Relaxed structures: I4/mmm SrGa4(112) on P4mm BaTiO3(100)

2 cells of SrGa4(112) on 5 of BaTiO3(100), with [3-1-1] along [02-1]; the film is strained by +2.7% and +1.7% in the plane and −1.2% along its normal. The learned potential PET-MAD placed the film on the substrate, for up to three pairs of terminations. DFT then relaxed up to 6 Å on each side of the interface, with the rest of the substrate held and the rest of the film rigid, and the same atoms of each slab alone.

The interface (25 Ba, 40 Ga, 75 O, 10 Sr and 25 Ti atoms), relaxed in r2SCAN+rVV10:
175
Lattice="-7.9523 4.0379 0 -3.9762 -8.0758 0 0 0 44.8" pbc="T T F"
O -5.971 -6.108 6.627
O -9.947 -2.07 6.627
O -5.971 -2.07 6.627
O -1.995 -2.07 6.627
O -5.971 1.968 6.627
Ba -3.967 -8.055 6.672
Ba -7.943 -4.018 6.672
Ba -3.967 -4.018 6.672
Ba -7.943 0.02 6.672
Ba -3.966 0.02 6.672
O -3.985 -6.096 8.537
Ti -5.949 -6.001 8.52
O -9.943 -4.107 8.53
O -5.966 -4.107 8.53
O -7.961 -2.058 8.537
O -3.985 -2.058 8.537
Ti -9.925 -1.964 8.52
Ti -5.949 -1.964 8.52
Ti -1.972 -1.964 8.52
O -9.943 -0.069 8.53
O -5.966 -0.069 8.53
O -1.99 -0.069 8.53
O -7.961 1.98 8.537
O -3.985 1.98 8.537
Ti -5.949 2.074 8.52
Ba -3.973 -8.062 10.577
O -5.966 -6.103 10.567
Ba -7.949 -4.024 10.577
Ba -3.973 -4.024 10.577
O -9.943 -2.065 10.567
O -5.966 -2.065 10.567
O -1.99 -2.065 10.567
Ba -7.949 0.014 10.577
Ba -3.973 0.014 10.577
O -5.966 1.973 10.567
O -3.976 -6.101 12.537
Ti -5.964 -5.989 12.537
O -9.94 -4.123 12.537
O -5.964 -4.123 12.537
O -7.952 -2.064 12.537
O -3.976 -2.063 12.537
Ti -9.94 -1.951 12.537
Ti -5.964 -1.951 12.537
Ti -1.988 -1.951 12.537
O -9.94 -0.085 12.537
O -5.964 -0.085 12.537
O -1.988 -0.085 12.537
O -7.952 1.974 12.537
O -3.976 1.974 12.537
Ti -5.964 2.087 12.537
Ba -3.976 -8.063 14.525
O -5.964 -6.101 14.525
Ba -7.952 -4.025 14.525
Ba -3.976 -4.025 14.525
O -9.94 -2.064 14.525
O -5.964 -2.063 14.525
O -1.988 -2.063 14.525
Ba -7.952 0.013 14.525
Ba -3.976 0.013 14.525
O -5.964 1.974 14.525
O -3.976 -6.101 16.514
Ti -5.964 -5.989 16.514
O -9.94 -4.123 16.514
O -5.964 -4.123 16.514
O -7.952 -2.064 16.514
O -3.976 -2.063 16.514
Ti -9.94 -1.951 16.514
Ti -5.964 -1.951 16.514
Ti -1.988 -1.951 16.514
O -9.94 -0.085 16.514
O -5.964 -0.085 16.514
O -1.988 -0.085 16.514
O -7.952 1.974 16.514
O -3.976 1.974 16.514
Ti -5.964 2.087 16.514
Ba -3.976 -8.063 18.502
O -5.964 -6.101 18.502
Ba -7.952 -4.025 18.502
Ba -3.976 -4.025 18.502
O -9.94 -2.064 18.502
O -5.964 -2.063 18.502
O -1.988 -2.063 18.502
Ba -7.952 0.013 18.502
Ba -3.976 0.013 18.502
O -5.964 1.974 18.502
Ti -5.989 -1.963 20.447
Ti -5.978 2.073 20.424
O -3.963 -6.103 20.493
Ti -5.975 -6.001 20.464
O -9.931 -4.147 20.506
O -5.968 -4.127 20.494
O -7.943 -2.064 20.502
O -3.953 -2.071 20.506
Ti -9.958 -1.934 20.454
Ti -2.005 -1.946 20.474
O -9.931 -0.085 20.507
O -5.956 -0.089 20.503
O -1.981 -0.085 20.488
O -7.931 1.968 20.492
O -3.977 1.958 20.517
Ba -3.979 -8.066 22.474
O -5.931 -6.137 22.495
Ba -7.978 -4.051 22.464
Ba -4.003 -4.027 22.502
O -9.959 -2.065 22.484
O -5.939 -2.102 22.469
O -1.925 -2.026 22.524
Ba -3.988 -0.035 22.491
Ba -7.952 0.053 22.502
O -6 1.948 22.563
O -7.966 -2.089 24.345
Ti -6.151 -2.019 24.336
Ti -6.032 -6.085 24.41
Ti -9.969 -1.825 24.359
O -9.926 -0.026 24.372
O -3.94 1.921 24.418
Ti -5.882 2.114 24.406
O -9.978 -4.168 24.526
O -5.91 -4.165 24.504
O -3.913 -1.998 24.533
Ti -2.115 -1.966 24.484
O -1.839 -0.085 24.536
O -3.898 -6.132 24.578
O -5.914 -0.215 24.628
O -7.787 1.864 24.852
Sr -11.793 -3.801 26.317
Ga -5.723 -3.881 26.502
Ga -7.631 0.993 26.614
Sr -4.597 -0.722 26.71
Ga -8.997 -1.126 27.084
Ga -6.784 -6.225 27.185
Ga -8.174 -3.592 27.237
Ga -1.842 -1.955 27.4
Ga -3.36 -3.972 27.531
Ga -5.387 2.234 27.613
Ga -1.923 0.087 29.008
Ga -7.886 -1.987 29.252
Ga -9.353 -4.179 29.71
Ga -3.254 -2.173 29.677
Ga -10.352 -1.169 29.686
Ga -4.308 0.962 29.698
Sr -7.776 1.351 29.828
Sr -5.773 -4.595 29.857
Ga -3.798 -7.355 30.331
Ga -5.67 -1.285 30.348
Ga -8.404 -5.555 31.783
Ga -2.44 -3.536 31.783
Ga -3.89 -5.687 32.422
Ga -4.877 -2.709 32.427
Sr -8.361 -2.177 32.424
Sr -2.397 -0.158 32.424
Ga -5.878 0.37 32.422
Ga -6.865 3.347 32.427
Ga -6.331 -4.857 33.064
Ga -8.319 1.2 33.064
Ga -11.009 -3.075 34.489
Ga -5.045 -1.056 34.489
Sr -2.947 -3.716 35.006
Sr -4.935 2.341 35.006
Ga -5.467 -6.193 35.174
Ga -6.419 -3.268 35.168
Ga -7.455 -0.136 35.174
Ga -8.407 2.789 35.168
Ga -8.832 -2.347 35.61
Ga -2.868 -0.328 35.61
Ga -5.444 -4.557 37.418
Ga -7.432 1.5 37.418
Ga -7.844 -3.488 37.797
Sr -11.26 -3.163 37.817
Ga -1.879 -1.469 37.797
Sr -5.296 -1.144 37.817
Ga -8.712 -0.831 37.791
Ga -2.748 1.188 37.791
Ga -3.023 -3.737 38.211
Ga -5.012 2.319 38.211

The strained slab of I4/mmm SrGa4(112) alone (40 Ga and 10 Sr atoms), relaxed in r2SCAN+rVV10:
50
Lattice="-7.9523 4.0379 0 -3.9762 -8.0758 0 0 0 25.6" pbc="T T F"
Ga -5.756 -4.621 6.968
Ga -7.744 1.436 6.967
Ga -8.01 -3.469 7.415
Sr -11.419 -3.167 7.407
Ga -2.045 -1.45 7.414
Sr -5.455 -1.148 7.408
Ga -8.866 -0.849 7.416
Ga -2.901 1.17 7.415
Ga -3.327 -3.797 7.79
Ga -5.316 2.259 7.79
Ga -7.887 -1.976 9.595
Ga -1.923 0.043 9.595
Ga -9.275 -4.179 10.023
Ga -3.311 -2.159 10.023
Ga -10.313 -1.067 10.03
Ga -4.349 0.952 10.03
Sr -5.805 -4.638 10.212
Sr -7.794 1.419 10.212
Ga -3.703 -7.301 10.737
Ga -5.692 -1.244 10.738
Ga -8.4 -5.523 12.158
Ga -2.436 -3.504 12.158
Ga -3.886 -5.655 12.797
Ga -4.874 -2.678 12.803
Sr -8.358 -2.145 12.8
Sr -2.393 -0.126 12.8
Ga -5.875 0.402 12.797
Ga -6.862 3.379 12.803
Ga -6.327 -4.825 13.439
Ga -8.316 1.232 13.439
Ga -11.006 -3.043 14.865
Ga -5.041 -1.024 14.865
Sr -2.943 -3.684 15.382
Sr -4.931 2.372 15.382
Ga -5.464 -6.161 15.549
Ga -6.415 -3.236 15.543
Ga -7.452 -0.104 15.549
Ga -8.403 2.821 15.543
Ga -8.829 -2.316 15.985
Ga -2.865 -0.297 15.985
Ga -5.441 -4.525 17.793
Ga -7.429 1.532 17.793
Ga -7.84 -3.456 18.172
Sr -11.256 -3.131 18.192
Ga -1.876 -1.437 18.172
Sr -5.292 -1.112 18.192
Ga -8.708 -0.799 18.166
Ga -2.744 1.22 18.166
Ga -3.02 -3.706 18.587
Ga -5.008 2.351 18.587

The interface (25 Ba, 40 Ga, 75 O, 10 Sr and 25 Ti atoms), relaxed in r2SCAN+rVV10:
175
Lattice="-7.9523 4.0379 0 -3.9762 -8.0758 0 0 0 46.08" pbc="T T F"
O -3.88 -6.147 6.872
O -9.894 -4.188 6.894
O -5.917 -4.189 6.894
O -7.856 -2.109 6.872
O -3.88 -2.109 6.872
O -9.893 -0.151 6.894
O -5.917 -0.151 6.894
O -1.941 -0.151 6.894
O -7.856 1.929 6.872
O -3.88 1.929 6.872
Ti -6.04 -5.98 7.005
Ti -10.016 -1.942 7.005
Ti -6.04 -1.942 7.005
Ti -2.064 -1.942 7.005
Ti -6.04 2.096 7.005
Ba -7.971 -4.029 8.805
Ba -3.995 -4.029 8.805
Ba -7.971 0.009 8.805
Ba -3.995 0.009 8.805
Ba -0.019 0.009 8.805
O -5.942 -6.109 8.885
O -9.918 -2.072 8.885
O -5.942 -2.072 8.885
O -1.966 -2.072 8.885
O -5.942 1.966 8.885
O -3.928 -6.114 10.872
Ti -6.033 -5.975 10.89
O -9.921 -4.141 10.875
O -5.945 -4.141 10.875
O -7.904 -2.076 10.872
O -3.928 -2.076 10.872
Ti -10.009 -1.937 10.89
Ti -6.033 -1.937 10.89
Ti -2.057 -1.937 10.89
O -9.921 -0.103 10.875
O -5.945 -0.103 10.875
O -1.969 -0.103 10.875
O -7.904 1.962 10.872
O -3.928 1.962 10.872
Ti -6.033 2.101 10.89
Ba -3.976 -8.063 12.858
O -5.964 -6.101 12.858
Ba -7.952 -4.025 12.858
Ba -3.976 -4.025 12.858
O -9.94 -2.064 12.858
O -5.964 -2.063 12.858
O -1.988 -2.063 12.858
Ba -7.952 0.013 12.858
Ba -3.976 0.013 12.858
O -5.964 1.974 12.858
O -3.976 -6.101 14.846
Ti -5.964 -5.989 14.846
O -9.94 -4.123 14.846
O -5.964 -4.123 14.846
O -7.952 -2.064 14.846
O -3.976 -2.063 14.846
Ti -9.94 -1.951 14.846
Ti -5.964 -1.951 14.846
Ti -1.988 -1.951 14.846
O -9.94 -0.085 14.846
O -5.964 -0.085 14.846
O -1.988 -0.085 14.846
O -7.952 1.974 14.846
O -3.976 1.974 14.846
Ti -5.964 2.087 14.846
Ba -3.976 -8.063 16.834
O -5.964 -6.101 16.834
Ba -7.952 -4.025 16.834
Ba -3.976 -4.025 16.834
O -9.94 -2.064 16.834
O -5.964 -2.063 16.834
O -1.988 -2.063 16.834
Ba -7.952 0.013 16.834
Ba -3.976 0.013 16.834
O -5.964 1.974 16.834
O -3.976 -6.101 18.822
Ti -5.964 -5.989 18.822
O -9.94 -4.123 18.822
O -5.964 -4.123 18.822
O -7.952 -2.064 18.822
O -3.976 -2.063 18.822
Ti -9.94 -1.951 18.822
Ti -5.964 -1.951 18.822
Ti -1.988 -1.951 18.822
O -9.94 -0.085 18.822
O -5.964 -0.085 18.822
O -1.988 -0.085 18.822
O -7.952 1.974 18.822
O -3.976 1.974 18.822
Ti -5.964 2.087 18.822
O -5.973 -6.084 20.837
Ba -7.972 -3.991 20.8
Ba -3.946 -3.994 20.805
O -9.963 -2.068 20.785
O -5.96 -2.086 20.801
O -1.998 -2.037 20.782
Ba -7.942 0.005 20.805
Ba -4.017 -0.029 20.81
O -5.933 1.96 20.786
Ba -7.928 4.013 20.791
Ti -5.97 -6.025 22.656
O -9.939 -4.106 22.798
O -7.95 -2.067 22.839
O -3.982 -2.062 22.839
O -9.951 -0.064 22.811
O -7.949 1.999 22.778
O -4.048 -6.117 22.89
O -5.959 -4.161 22.914
Ti -9.907 -1.971 22.858
Ti -5.936 -1.979 22.931
Ti -1.995 -1.962 22.875
O -5.956 -0.102 22.864
O -1.998 -0.001 22.898
O -3.923 1.97 22.91
Ti -5.981 2.084 22.87
Ba -3.985 -8.036 24.733
O -9.967 -2.083 24.683
O -1.958 -2.054 24.688
Ba -7.962 0.022 24.72
O -6.004 1.996 24.702
Ba -3.918 -4.08 24.806
Ba -7.977 -4.045 24.785
O -5.935 -2.104 24.825
Ba -3.989 0.031 24.842
O -5.944 -6.06 25.47
Ga -6.047 -6.058 27.334
Ga -8.052 0.042 27.991
Sr -5.818 -2.468 28.122
Ga -9.196 -2.269 28.132
Ga -8.306 -4.856 28.226
Ga -2.374 -2.851 28.169
Ga -3.166 -0.277 28.267
Ga -3.623 -5.213 28.527
Sr -7.694 3.43 28.478
Ga -5.6 0.853 28.626
Ga -8.277 -3.399 30.391
Ga -2.303 -1.425 30.433
Ga -3.686 -3.636 30.799
Ga -10.695 -2.469 30.845
Ga -4.71 -0.49 30.845
Sr -6.183 -6.071 30.863
Ga -5.647 2.458 30.89
Sr -8.151 -0.031 31.099
Ga -6.068 -2.695 31.54
Ga -8.072 3.367 31.612
Ga -2.833 -4.96 32.981
Ga -4.821 1.097 32.981
Ga -4.283 -7.11 33.62
Ga -5.271 -4.133 33.626
Sr -8.754 -3.6 33.623
Sr -2.79 -1.581 33.623
Ga -6.271 -1.053 33.62
Ga -7.259 1.924 33.626
Ga -6.724 -6.28 34.262
Ga -8.712 -0.223 34.262
Ga -5.438 -2.479 35.688
Ga -7.426 3.578 35.688
Sr -3.34 -5.14 36.205
Sr -5.328 0.917 36.205
Ga -6.812 -4.691 36.366
Ga -7.848 -1.56 36.372
Ga -1.884 0.459 36.372
Ga -8.8 1.366 36.366
Ga -9.226 -3.771 36.808
Ga -3.261 -1.752 36.808
Ga -5.837 -5.981 38.616
Ga -7.825 0.076 38.616
Ga -8.237 -4.911 38.995
Ga -2.273 -2.892 38.995
Sr -5.689 -2.567 39.016
Ga -9.105 -2.254 38.99
Ga -3.141 -0.235 38.99
Sr -7.677 3.49 39.016
Ga -3.417 -5.161 39.41
Ga -5.405 0.896 39.41
